Relaxed structures from a DFT study of these cases:
- a 2-atom Au cluster on bare α-Al2O3(0001)
- a single Au adatom on bare α-Al2O3(0001)
- a 3-atom Au cluster on bare α-Al2O3(0001)
- a 4-atom Au cluster on bare α-Al2O3(0001)
- a 5-atom Au cluster on bare α-Al2O3(0001)
- a 6-atom Au cluster on bare α-Al2O3(0001)

They can include metastable forms and reference structures, such as a clean host or a free molecule. Learned potentials proposed many of the starting structures, and made any amorphous part.

A slab (Al56Au4O84), relaxed in PBEsol with the first 35 atoms held:
144
Lattice="12.5758 0 0 -6.2879 10.891 0 0 0 25.3" pbc="T T F"
Al 0.001 0 2
Al 8.085 1.556 2
Al 3.594 3.112 2
Al -0.897 4.668 2
Al 7.187 6.224 2
Al 2.696 7.78 2
Al -1.796 9.336 2
O 11.002 0.59 2.137
O 1.299 1.069 2.137
O 3.871 1.453 2.137
O 6.511 2.146 2.137
O 9.383 2.625 2.137
O -0.621 3.009 2.137
O 2.019 3.702 2.137
O 4.892 4.181 2.137
O 7.464 4.565 2.137
O -2.472 5.258 2.137
O 0.401 5.737 2.137
O 2.972 6.121 2.137
O 5.612 6.814 2.137
O -4.091 7.293 2.137
O -1.519 7.677 2.137
O 1.121 8.369 2.137
O 3.994 8.848 2.137
O 6.565 9.233 2.137
O -3.37 9.925 2.137
O -0.498 10.404 2.137
O 2.074 10.789 2.137
Al 5.39 1.038 3.002
Al 0.899 2.593 3.002
Al 8.984 4.149 3.002
Al 4.492 5.705 3.002
Al 0.001 7.261 3.002
Al -4.49 8.817 3.002
Al 3.594 10.373 3.002
Al 2.692 0.515 3.297
Al 10.78 2.076 3.298
Al 6.293 3.625 3.292
Al 1.791 5.187 3.297
Al -2.691 6.744 3.295
Al 5.394 8.304 3.294
Al 0.898 9.856 3.296
O 4.28 0.073 4.287
O 6.79 0.566 4.288
O 9.597 0.931 4.285
O -0.217 1.616 4.297
O 2.296 2.108 4.292
O 5.096 2.509 4.307
O 7.866 3.177 4.288
O 10.389 3.667 4.291
O 0.614 4.044 4.293
O 3.381 4.725 4.298
O 5.891 5.236 4.285
O 8.709 5.593 4.276
O -1.101 6.289 4.285
O 1.422 6.781 4.308
O 4.2 7.158 4.298
O 6.952 7.83 4.299
O -3.093 8.336 4.286
O -0.281 8.715 4.293
O 2.475 9.405 4.288
O 4.988 9.894 4.286
O -4.783 10.265 4.29
Al 8.093 1.559 5.183
Al 3.567 3.097 5.206
Al -0.898 4.671 5.193
Al 7.221 6.208 5.167
Al 2.698 7.812 5.209
Al -1.802 9.337 5.188
Al 6.281 10.881 5.197
Al 4.494 5.708 5.507
Al 5.39 1.038 5.593
Al 0.886 2.584 5.603
Al 8.995 4.144 5.628
Al 0.004 7.258 5.603
Al -4.499 8.823 5.634
Al 3.595 10.383 5.603
O 8.371 0.106 6.5
O 11.167 0.48 6.512
O 1.116 0.973 6.508
O 3.897 1.68 6.517
O 6.682 2.039 6.49
O 9.202 2.511 6.477
O -0.613 3.213 6.512
O 2.186 3.574 6.499
O 7.45 4.785 6.461
O -2.278 5.156 6.474
O 0.224 5.643 6.506
O 8.284 7.171 6.45
O -1.505 7.883 6.492
O 1.307 8.248 6.504
O 3.8 8.77 6.502
O 6.545 9.443 6.481
O -3.179 9.829 6.466
O -0.679 10.323 6.501
O 4.721 4.168 6.559
O 3.051 6.287 6.562
O 5.707 6.653 6.584
Al 2.684 0.489 7.518
Al 10.77 2.083 7.517
Al 6.333 3.618 7.467
Al 1.769 5.17 7.546
Al -2.703 6.745 7.491
Al 0.89 9.867 7.506
Al 5.403 8.329 7.564
Al 8.104 1.571 7.777
Al 3.584 3.106 7.83
Al -0.932 4.67 7.791
Al 7.233 6.257 7.763
Al 2.691 7.811 7.831
Al -1.83 9.328 7.782
Al -6.273 10.874 7.796
Al 4.439 5.743 8.137
O 7.716 3.117 8.613
O 3.191 4.65 8.629
O 6.03 5.139 8.647
O 8.726 5.773 8.602
O 4.222 7.378 8.642
O 6.827 7.765 8.632
O -2.954 8.219 8.611
O -0.29 8.94 8.65
O -4.757 10.433 8.641
O 6.98 0.464 8.653
Al 5.391 1.037 8.714
O 9.602 1.163 8.68
O -0.412 1.512 8.665
O 2.474 1.984 8.679
Al 0.89 2.589 8.739
O 5.144 2.717 8.658
O -2.04 3.562 8.668
O 0.596 4.256 8.674
O -1.32 6.193 8.667
O 1.564 6.678 8.657
O 2.273 9.327 8.678
O 5.176 9.794 8.694
O -2.207 10.856 8.663
Al -0.018 7.271 8.757
Al 3.593 10.386 8.761
Al 8.998 4.158 9.146
Al -4.479 8.805 9.187
Au 6.792 4.817 10.583
Au 8.335 6.759 11.555
Au -4.368 9.272 11.626
Au 8.991 4.224 11.798

A slab (Al56Au4O84), relaxed in rev-vdW-DF2 with the first 35 atoms held:
144
Lattice="12.5758 0 0 -6.2879 10.891 0 0 0 25.3" pbc="T T F"
Al 0.001 0 2
Al 8.085 1.556 2
Al 3.594 3.112 2
Al -0.897 4.668 2
Al 7.187 6.224 2
Al 2.696 7.78 2
Al -1.796 9.336 2
O 11.002 0.59 2.137
O 1.299 1.069 2.137
O 3.871 1.453 2.137
O 6.511 2.146 2.137
O 9.383 2.625 2.137
O -0.621 3.009 2.137
O 2.019 3.702 2.137
O 4.892 4.181 2.137
O 7.464 4.565 2.137
O -2.472 5.258 2.137
O 0.401 5.737 2.137
O 2.972 6.121 2.137
O 5.612 6.814 2.137
O -4.091 7.293 2.137
O -1.519 7.677 2.137
O 1.121 8.369 2.137
O 3.994 8.848 2.137
O 6.565 9.233 2.137
O -3.37 9.925 2.137
O -0.498 10.404 2.137
O 2.074 10.789 2.137
Al 5.39 1.038 3.002
Al 0.899 2.593 3.002
Al 8.984 4.149 3.002
Al 4.492 5.705 3.002
Al 0.001 7.261 3.002
Al -4.49 8.817 3.002
Al 3.594 10.373 3.002
Al 2.693 0.515 3.305
Al 10.78 2.076 3.306
Al 6.292 3.625 3.3
Al 1.792 5.188 3.305
Al -2.69 6.744 3.303
Al 5.394 8.304 3.302
Al 0.898 9.855 3.304
O 4.278 0.071 4.298
O 6.79 0.565 4.297
O 9.596 0.933 4.296
O -0.217 1.616 4.304
O 2.297 2.109 4.3
O 5.097 2.508 4.316
O 7.865 3.176 4.297
O 10.389 3.668 4.3
O 0.615 4.046 4.302
O 3.38 4.726 4.308
O 5.892 5.235 4.297
O 8.708 5.595 4.286
O -1.102 6.289 4.295
O 1.422 6.78 4.319
O 4.201 7.158 4.309
O 6.952 7.829 4.308
O -3.092 8.336 4.295
O -0.281 8.715 4.302
O 2.475 9.404 4.298
O 4.989 9.894 4.296
O -4.782 10.266 4.299
Al 8.092 1.558 5.195
Al 3.567 3.097 5.216
Al -0.898 4.671 5.204
Al 7.22 6.209 5.181
Al 2.698 7.811 5.219
Al -1.801 9.335 5.2
Al 6.282 10.883 5.207
Al 4.494 5.708 5.532
Al 5.389 1.036 5.614
Al 0.886 2.586 5.622
Al 8.996 4.144 5.643
Al 0.004 7.259 5.623
Al -4.499 8.823 5.648
Al 3.596 10.383 5.624
O 8.366 0.106 6.517
O 11.171 0.485 6.527
O 1.118 0.971 6.521
O 3.89 1.679 6.532
O 6.684 2.041 6.505
O 9.203 2.512 6.498
O -0.617 3.214 6.525
O 2.189 3.579 6.514
O 7.453 4.784 6.483
O -2.281 5.158 6.495
O 0.225 5.639 6.522
O 8.285 7.174 6.473
O -1.509 7.881 6.509
O 1.308 8.253 6.521
O 3.803 8.766 6.518
O 6.546 9.442 6.5
O -3.181 9.828 6.487
O -0.678 10.316 6.517
O 4.724 4.16 6.578
O 3.046 6.287 6.585
O 5.711 6.658 6.604
Al 2.684 0.492 7.531
Al 10.773 2.082 7.531
Al 6.333 3.614 7.481
Al -2.702 6.746 7.513
Al 0.889 9.867 7.521
Al 1.767 5.169 7.558
Al 5.402 8.332 7.578
Al 8.102 1.569 7.798
Al 3.582 3.102 7.846
Al -0.929 4.669 7.811
Al 7.234 6.26 7.785
Al 2.688 7.814 7.847
Al -1.827 9.327 7.803
Al -6.273 10.88 7.814
Al 4.439 5.744 8.213
O 7.718 3.116 8.637
O 8.724 5.771 8.634
O -2.955 8.222 8.639
O 6.975 0.466 8.683
O 9.601 1.158 8.706
O -0.406 1.515 8.695
O 2.471 1.987 8.709
O 5.139 2.711 8.688
O -2.039 3.562 8.688
O 0.596 4.252 8.702
O 3.188 4.643 8.66
O 6.035 5.139 8.678
O -1.314 6.193 8.697
O 1.56 6.682 8.684
O 4.218 7.386 8.675
O 6.829 7.768 8.66
O -0.29 8.935 8.681
O 2.277 9.33 8.706
O 5.175 9.801 8.719
O -4.758 10.434 8.66
O -2.203 10.857 8.69
Al 5.389 1.036 8.826
Al 0.892 2.59 8.849
Al -0.017 7.271 8.861
Al 3.593 10.386 8.867
Al 9 4.153 9.174
Al -4.48 8.811 9.215
Au 6.76 4.793 10.657
Au 8.384 6.74 11.607
Au -4.376 9.28 11.665
Au 9.025 4.159 11.816

A slab (Al56Au4O84), relaxed in PBEsol with the first 35 atoms held:
144
Lattice="12.5758 0 0 -6.2879 10.891 0 0 0 25.3" pbc="T T F"
Al 0.001 0 2
Al 8.085 1.556 2
Al 3.594 3.112 2
Al -0.897 4.668 2
Al 7.187 6.224 2
Al 2.696 7.78 2
Al -1.796 9.336 2
O 11.002 0.59 2.137
O 1.299 1.069 2.137
O 3.871 1.453 2.137
O 6.511 2.146 2.137
O 9.383 2.625 2.137
O -0.621 3.009 2.137
O 2.019 3.702 2.137
O 4.892 4.181 2.137
O 7.464 4.565 2.137
O -2.472 5.258 2.137
O 0.401 5.737 2.137
O 2.972 6.121 2.137
O 5.612 6.814 2.137
O -4.091 7.293 2.137
O -1.519 7.677 2.137
O 1.121 8.369 2.137
O 3.994 8.848 2.137
O 6.565 9.233 2.137
O -3.37 9.925 2.137
O -0.498 10.404 2.137
O 2.074 10.789 2.137
Al 5.39 1.038 3.002
Al 0.899 2.593 3.002
Al 8.984 4.149 3.002
Al 4.492 5.705 3.002
Al 0.001 7.261 3.002
Al -4.49 8.817 3.002
Al 3.594 10.373 3.002
Al 2.694 0.52 3.296
Al 10.783 2.074 3.293
Al 6.288 3.631 3.295
Al 1.797 5.185 3.295
Al -2.694 6.743 3.293
Al 5.391 8.3 3.296
Al 0.899 9.854 3.296
O 4.278 0.063 4.292
O 6.79 0.559 4.294
O 9.593 0.934 4.293
O -0.216 1.619 4.278
O 2.302 2.114 4.287
O 5.106 2.497 4.299
O 7.867 3.174 4.295
O 10.375 3.673 4.283
O 0.619 4.049 4.282
O 3.387 4.734 4.289
O 5.895 5.224 4.298
O 8.695 5.601 4.291
O -1.116 6.289 4.287
O 1.408 6.785 4.296
O 4.205 7.155 4.295
O 6.968 7.838 4.292
O -3.09 8.335 4.291
O -0.284 8.714 4.294
O 2.476 9.403 4.296
O 4.992 9.892 4.29
O -4.775 10.26 4.281
Al 0.006 0.003 5.176
Al 8.083 1.552 5.183
Al 3.587 3.113 5.191
Al -0.895 4.666 5.171
Al 7.19 6.223 5.193
Al 2.699 7.785 5.193
Al -1.799 9.335 5.191
Al 5.386 1.037 5.601
Al 0.908 2.592 5.623
Al 8.982 4.149 5.59
Al 4.492 5.703 5.586
Al 0 7.264 5.596
Al -4.494 8.818 5.598
Al 3.597 10.369 5.613
O -0.635 3.23 6.434
O 8.379 0.113 6.518
O 11.178 0.486 6.481
O 1.109 0.949 6.457
O 3.882 1.662 6.493
O 6.681 2.034 6.502
O 9.201 2.524 6.506
O 2.222 3.608 6.466
O 4.699 4.116 6.546
O 7.482 4.762 6.508
O -2.313 5.14 6.502
O 0.209 5.649 6.479
O 2.998 6.301 6.533
O 5.776 6.691 6.509
O 8.297 7.197 6.496
O -1.507 7.883 6.499
O 1.299 8.254 6.508
O 3.804 8.741 6.489
O 6.57 9.434 6.49
O -3.198 9.811 6.496
O -0.676 10.313 6.505
Al 10.83 2.088 7.42
Al 2.67 0.527 7.499
Al 6.281 3.625 7.519
Al 1.765 5.156 7.486
Al -2.692 6.743 7.502
Al 5.388 8.31 7.496
Al 0.905 9.853 7.516
Al 0.007 0.02 7.769
Al 8.073 1.553 7.771
Al 3.554 3.084 7.793
Al -0.895 4.649 7.762
Al 7.189 6.227 7.789
Al 2.693 7.777 7.791
Al -1.798 9.34 7.784
O -0.384 1.56 8.611
O 2.411 1.989 8.6
O -2.021 3.529 8.639
O 0.617 4.195 8.557
Al 4.497 5.703 8.623
O -1.306 6.169 8.649
O 5.178 9.788 8.639
O 6.978 0.445 8.672
O 9.632 1.127 8.671
O 5.097 2.696 8.661
O 7.684 3.061 8.665
Al 8.977 4.158 8.707
O 3.178 4.612 8.749
O 6.083 5.104 8.662
O 8.709 5.826 8.662
O 1.577 6.647 8.655
O 4.217 7.377 8.66
O 6.775 7.748 8.653
O -2.908 8.22 8.656
O -0.273 8.922 8.659
O 2.296 9.299 8.679
O -4.776 10.48 8.655
O -2.213 10.857 8.657
Al 5.385 1.031 8.771
Al -0.006 7.249 8.757
Al -4.492 8.816 8.763
Al 3.612 10.325 8.988
Al 0.895 2.599 9.214
Au 10.501 1.44 10.644
Au 2.173 3.91 10.914
Au 0.252 2.506 11.785
Au 10.967 1.22 13.112

A slab (Al56Au4O84), relaxed in rev-vdW-DF2 with the first 35 atoms held:
144
Lattice="12.5758 0 0 -6.2879 10.891 0 0 0 25.3" pbc="T T F"
Al 0.001 0 2
Al 8.085 1.556 2
Al 3.594 3.112 2
Al -0.897 4.668 2
Al 7.187 6.224 2
Al 2.696 7.78 2
Al -1.796 9.336 2
O 11.002 0.59 2.137
O 1.299 1.069 2.137
O 3.871 1.453 2.137
O 6.511 2.146 2.137
O 9.383 2.625 2.137
O -0.621 3.009 2.137
O 2.019 3.702 2.137
O 4.892 4.181 2.137
O 7.464 4.565 2.137
O -2.472 5.258 2.137
O 0.401 5.737 2.137
O 2.972 6.121 2.137
O 5.612 6.814 2.137
O -4.091 7.293 2.137
O -1.519 7.677 2.137
O 1.121 8.369 2.137
O 3.994 8.848 2.137
O 6.565 9.233 2.137
O -3.37 9.925 2.137
O -0.498 10.404 2.137
O 2.074 10.789 2.137
Al 5.39 1.038 3.002
Al 0.899 2.593 3.002
Al 8.984 4.149 3.002
Al 4.492 5.705 3.002
Al 0.001 7.261 3.002
Al -4.49 8.817 3.002
Al 3.594 10.373 3.002
Al 2.694 0.519 3.303
Al 10.783 2.074 3.301
Al 6.288 3.631 3.303
Al 1.797 5.185 3.303
Al -2.694 6.743 3.302
Al 5.391 8.3 3.305
Al 0.899 9.854 3.303
O 4.277 0.063 4.301
O 6.791 0.558 4.303
O 9.593 0.935 4.302
O -0.217 1.618 4.289
O 2.303 2.114 4.296
O 5.107 2.496 4.307
O 7.867 3.174 4.304
O 10.377 3.672 4.294
O 0.618 4.049 4.292
O 3.385 4.733 4.299
O 5.895 5.224 4.307
O 8.695 5.602 4.301
O -1.117 6.288 4.296
O 1.408 6.784 4.305
O 4.205 7.156 4.305
O 6.967 7.838 4.301
O -3.089 8.336 4.301
O -0.284 8.714 4.304
O 2.475 9.402 4.305
O 4.994 9.892 4.3
O -4.775 10.263 4.292
Al 0.006 0.003 5.19
Al 8.084 1.553 5.194
Al 3.588 3.112 5.2
Al -0.895 4.667 5.184
Al 7.19 6.223 5.203
Al 2.698 7.785 5.203
Al -1.799 9.335 5.203
Al 5.386 1.036 5.62
Al 0.908 2.592 5.638
Al 8.982 4.149 5.611
Al 4.491 5.703 5.609
Al -0.001 7.264 5.615
Al -4.492 8.819 5.617
Al 3.596 10.369 5.629
O 8.377 0.11 6.536
O 11.177 0.487 6.501
O 1.111 0.951 6.481
O 3.88 1.661 6.51
O 6.684 2.037 6.52
O 9.204 2.521 6.523
O -0.634 3.227 6.459
O 2.22 3.608 6.487
O 7.477 4.763 6.525
O -2.309 5.144 6.52
O 0.211 5.646 6.496
O 2.99 6.304 6.547
O 5.779 6.697 6.527
O 8.3 7.194 6.514
O -1.511 7.883 6.516
O 1.299 8.257 6.525
O 3.806 8.74 6.509
O 6.568 9.434 6.509
O -3.197 9.816 6.515
O -0.674 10.309 6.523
O 4.703 4.107 6.557
Al 10.827 2.087 7.442
Al 2.673 0.528 7.518
Al 6.282 3.626 7.532
Al 1.765 5.16 7.501
Al -2.691 6.744 7.518
Al 5.389 8.31 7.511
Al 0.903 9.852 7.531
Al 0.006 0.02 7.794
Al 8.072 1.553 7.79
Al 3.56 3.084 7.809
Al -0.895 4.652 7.786
Al 7.191 6.228 7.805
Al 2.691 7.774 7.809
Al -1.799 9.34 7.805
O -0.383 1.56 8.642
O 2.414 1.994 8.627
O 0.619 4.195 8.587
O 6.974 0.448 8.701
O 9.627 1.119 8.695
O 5.099 2.693 8.69
O 7.689 3.062 8.695
O -2.024 3.534 8.671
O 6.086 5.107 8.692
Al 4.504 5.708 8.747
O 8.708 5.823 8.691
O -1.301 6.172 8.681
O 1.575 6.649 8.687
O 4.214 7.377 8.69
O 6.78 7.748 8.683
O -2.912 8.224 8.686
O -0.275 8.916 8.688
O 2.297 9.297 8.704
O 5.174 9.789 8.666
O -4.777 10.477 8.686
O -2.206 10.858 8.689
Al 8.977 4.16 8.813
O 3.186 4.613 8.772
Al 5.386 1.032 8.87
Al -0.004 7.249 8.857
Al -4.493 8.817 8.86
Al 3.609 10.318 9.038
Al 0.897 2.598 9.238
Au 10.432 1.424 10.717
Au 2.193 3.923 10.971
Au 0.256 2.494 11.834
Au 10.95 1.175 13.194

A slab (Al56Au5O84, net moment 1 μB), relaxed in r2SCAN+rVV10 with the first 35 atoms held:
145
Lattice="12.5758 0 0 -6.2879 10.891 0 0 0 25.3" pbc="T T F"
Al 0.001 0 2
Al 8.085 1.556 2
Al 3.594 3.112 2
Al -0.897 4.668 2
Al 7.187 6.224 2
Al 2.696 7.78 2
Al -1.796 9.336 2
O 11.002 0.59 2.137
O 1.299 1.069 2.137
O 3.871 1.453 2.137
O 6.511 2.146 2.137
O 9.383 2.625 2.137
O -0.621 3.009 2.137
O 2.019 3.702 2.137
O 4.892 4.181 2.137
O 7.464 4.565 2.137
O -2.472 5.258 2.137
O 0.401 5.737 2.137
O 2.972 6.121 2.137
O 5.612 6.814 2.137
O -4.091 7.293 2.137
O -1.519 7.677 2.137
O 1.121 8.369 2.137
O 3.994 8.848 2.137
O 6.565 9.233 2.137
O -3.37 9.925 2.137
O -0.498 10.404 2.137
O 2.074 10.789 2.137
Al 5.39 1.038 3.002
Al 0.899 2.593 3.002
Al 8.984 4.149 3.002
Al 4.492 5.705 3.002
Al 0.001 7.261 3.002
Al -4.49 8.817 3.002
Al 3.594 10.373 3.002
Al 2.696 0.519 3.285
Al 10.783 2.068 3.276
Al 6.283 3.633 3.284
Al 1.803 5.186 3.284
Al -2.695 6.75 3.286
Al 5.391 8.299 3.285
Al 0.897 9.852 3.285
O 4.28 0.066 4.281
O 6.786 0.554 4.278
O 9.582 0.946 4.284
O -0.215 1.626 4.266
O 2.308 2.122 4.277
O 5.106 2.492 4.283
O 7.873 3.168 4.282
O 10.384 3.684 4.284
O 0.624 4.048 4.273
O 3.39 4.732 4.279
O 5.914 5.226 4.299
O 8.694 5.595 4.29
O -1.131 6.271 4.306
O 1.393 6.781 4.288
O 4.206 7.151 4.28
O 6.97 7.843 4.275
O -3.087 8.336 4.281
O -0.297 8.706 4.29
O 2.471 9.399 4.286
O 4.985 9.897 4.264
O -4.775 10.266 4.266
Al -6.284 10.888 5.144
Al 8.061 1.537 5.173
Al 3.6 3.118 5.182
Al -0.862 4.652 5.169
Al 7.192 6.255 5.197
Al 2.696 7.774 5.179
Al -1.809 9.341 5.189
Al 8.976 4.148 5.5
Al 5.376 1.034 5.592
Al 0.925 2.585 5.6
Al 4.499 5.705 5.591
Al -0.017 7.269 5.596
Al -4.492 8.826 5.62
Al 3.589 10.359 5.601
O 11.18 0.489 6.416
O 1.121 0.957 6.432
O -0.619 3.242 6.431
O 6.546 9.451 6.436
O 8.374 0.132 6.486
O 3.877 1.666 6.487
O 6.681 2.026 6.474
O 9.213 2.575 6.504
O 2.207 3.603 6.464
O 4.717 4.09 6.489
O 7.546 4.725 6.549
O 0.185 5.638 6.486
O 2.982 6.322 6.485
O 5.796 6.692 6.488
O 8.292 7.19 6.462
O -1.523 7.875 6.508
O 1.283 8.259 6.489
O 3.802 8.736 6.46
O -3.182 9.827 6.461
O -0.681 10.316 6.492
O -2.395 5.072 6.611
Al 10.833 2.054 7.329
Al 2.67 0.518 7.482
Al 6.275 3.627 7.519
Al 1.8 5.174 7.483
Al 5.395 8.329 7.48
Al 0.896 9.858 7.494
Al -2.738 6.801 7.559
Al -6.278 10.876 7.704
Al 8.061 1.549 7.764
Al 3.573 3.108 7.767
Al -0.875 4.666 7.788
Al 7.183 6.293 7.815
Al 2.699 7.795 7.756
Al -1.834 9.349 7.779
Al 8.959 4.203 8.148
O -0.358 1.566 8.49
O 9.63 1.099 8.597
O 2.447 2.012 8.623
O 5.102 2.698 8.64
O 7.718 3.087 8.588
O 10.526 3.516 8.627
O 0.629 4.219 8.614
O 3.191 4.639 8.636
O 6.06 5.136 8.625
O 8.695 5.828 8.636
O -1.298 6.192 8.645
O 1.569 6.674 8.616
O 4.214 7.383 8.633
O 6.793 7.823 8.612
O -2.975 8.277 8.647
O -0.294 8.934 8.636
O 2.302 9.319 8.621
O 5.137 9.826 8.581
O -4.784 10.471 8.587
O -2.212 10.876 8.638
O 6.963 0.453 8.652
Al -0.005 7.275 8.749
Al 5.381 1.039 8.779
Al 4.485 5.719 8.753
Al 0.909 2.589 9.074
Al 3.592 10.322 9.109
Al -4.521 8.865 9.162
Au 10.601 2.074 10.365
Au 0.123 0.143 11.287
Au 0.253 2.791 11.547
Au -4.677 8.984 11.631
Au 3.746 10.732 11.605

A slab (Al56Au5O84, net moment 1 μB), relaxed in r2SCAN+rVV10 with the first 35 atoms held:
145
Lattice="12.5758 0 0 -6.2879 10.891 0 0 0 25.3" pbc="T T F"
Al 0.001 0 2
Al 8.085 1.556 2
Al 3.594 3.112 2
Al -0.897 4.668 2
Al 7.187 6.224 2
Al 2.696 7.78 2
Al -1.796 9.336 2
O 11.002 0.59 2.137
O 1.299 1.069 2.137
O 3.871 1.453 2.137
O 6.511 2.146 2.137
O 9.383 2.625 2.137
O -0.621 3.009 2.137
O 2.019 3.702 2.137
O 4.892 4.181 2.137
O 7.464 4.565 2.137
O -2.472 5.258 2.137
O 0.401 5.737 2.137
O 2.972 6.121 2.137
O 5.612 6.814 2.137
O -4.091 7.293 2.137
O -1.519 7.677 2.137
O 1.121 8.369 2.137
O 3.994 8.848 2.137
O 6.565 9.233 2.137
O -3.37 9.925 2.137
O -0.498 10.404 2.137
O 2.074 10.789 2.137
Al 5.39 1.038 3.002
Al 0.899 2.593 3.002
Al 8.984 4.149 3.002
Al 4.492 5.705 3.002
Al 0.001 7.261 3.002
Al -4.49 8.817 3.002
Al 3.594 10.373 3.002
Al 2.694 0.521 3.287
Al 10.78 2.075 3.286
Al 6.293 3.626 3.287
Al 1.792 5.188 3.28
Al -2.692 6.736 3.279
Al 5.389 8.303 3.285
Al 0.902 9.856 3.288
O 4.262 0.056 4.313
O 6.781 0.565 4.296
O 9.596 0.927 4.284
O -0.214 1.613 4.274
O 2.3 2.105 4.275
O 5.095 2.501 4.309
O 7.862 3.172 4.283
O 10.376 3.669 4.255
O 0.618 4.04 4.259
O 3.387 4.726 4.284
O 5.885 5.228 4.283
O 8.688 5.613 4.275
O -1.109 6.297 4.258
O 1.422 6.791 4.282
O 4.202 7.158 4.282
O 6.963 7.827 4.296
O -3.094 8.353 4.284
O -0.275 8.719 4.282
O 2.484 9.406 4.278
O 5.011 9.891 4.297
O -4.782 10.259 4.288
Al -0.9 4.664 5.13
Al 0.004 0.021 5.201
Al 8.09 1.555 5.193
Al 3.565 3.096 5.185
Al 7.187 6.195 5.196
Al 2.698 7.809 5.184
Al -1.772 9.323 5.183
Al 4.486 5.706 5.513
Al -4.501 8.816 5.515
Al 5.391 1.048 5.615
Al 0.886 2.591 5.613
Al 8.984 4.133 5.609
Al 0.011 7.262 5.605
Al 3.599 10.384 5.603
O -0.643 3.218 6.419
O 2.222 3.592 6.438
O -2.279 5.155 6.394
O 0.235 5.622 6.394
O -1.525 7.912 6.441
O 8.369 0.099 6.496
O 11.193 0.476 6.492
O 1.113 0.97 6.466
O 3.877 1.679 6.507
O 6.684 2.05 6.51
O 9.197 2.507 6.462
O 7.475 4.795 6.458
O 3.014 6.302 6.509
O 5.722 6.662 6.528
O 8.304 7.242 6.499
O 1.317 8.251 6.484
O 3.81 8.76 6.478
O 6.63 9.406 6.538
O -0.699 10.302 6.5
O 4.702 4.183 6.588
O -3.283 9.755 6.601
Al 1.752 5.164 7.378
Al -2.654 6.7 7.38
Al 10.787 2.106 7.489
Al 5.379 8.313 7.542
Al 0.905 9.842 7.512
Al 2.663 0.572 7.554
Al 6.35 3.638 7.553
Al -0.903 4.647 7.682
Al 0 0.069 7.813
Al 8.108 1.583 7.784
Al 3.569 3.107 7.805
Al 7.226 6.203 7.817
Al 2.685 7.796 7.783
Al -1.755 9.325 7.799
Al 4.542 5.705 8.202
Al -4.497 8.871 8.208
O -1.239 6.22 8.45
O 0.628 4.213 8.487
O 6.972 0.454 8.639
O 9.621 1.151 8.643
O -0.385 1.59 8.637
O 5.113 2.702 8.648
O -2.026 3.591 8.577
O 3.187 4.689 8.624
O 6.09 5.115 8.636
O 8.776 5.769 8.557
O 1.535 6.671 8.62
O 4.205 7.343 8.598
O 6.825 7.763 8.581
O -2.93 8.212 8.649
O 5.166 9.809 8.637
O -4.773 10.505 8.636
O -2.182 10.867 8.639
O 2.423 2.054 8.661
O 7.757 3.114 8.66
O -0.259 8.861 8.655
O 2.299 9.309 8.658
Al 5.4 1.048 8.814
Al 3.593 10.385 8.81
Al 0.871 2.639 9.163
Al 9.041 4.167 9.157
Al -0.033 7.222 9.151
Au 1.961 5.255 10.494
Au -2.617 7.108 10.567
Au -0.429 5.835 11.366
Au 0.716 3.26 11.624
Au 9.633 4.711 11.591
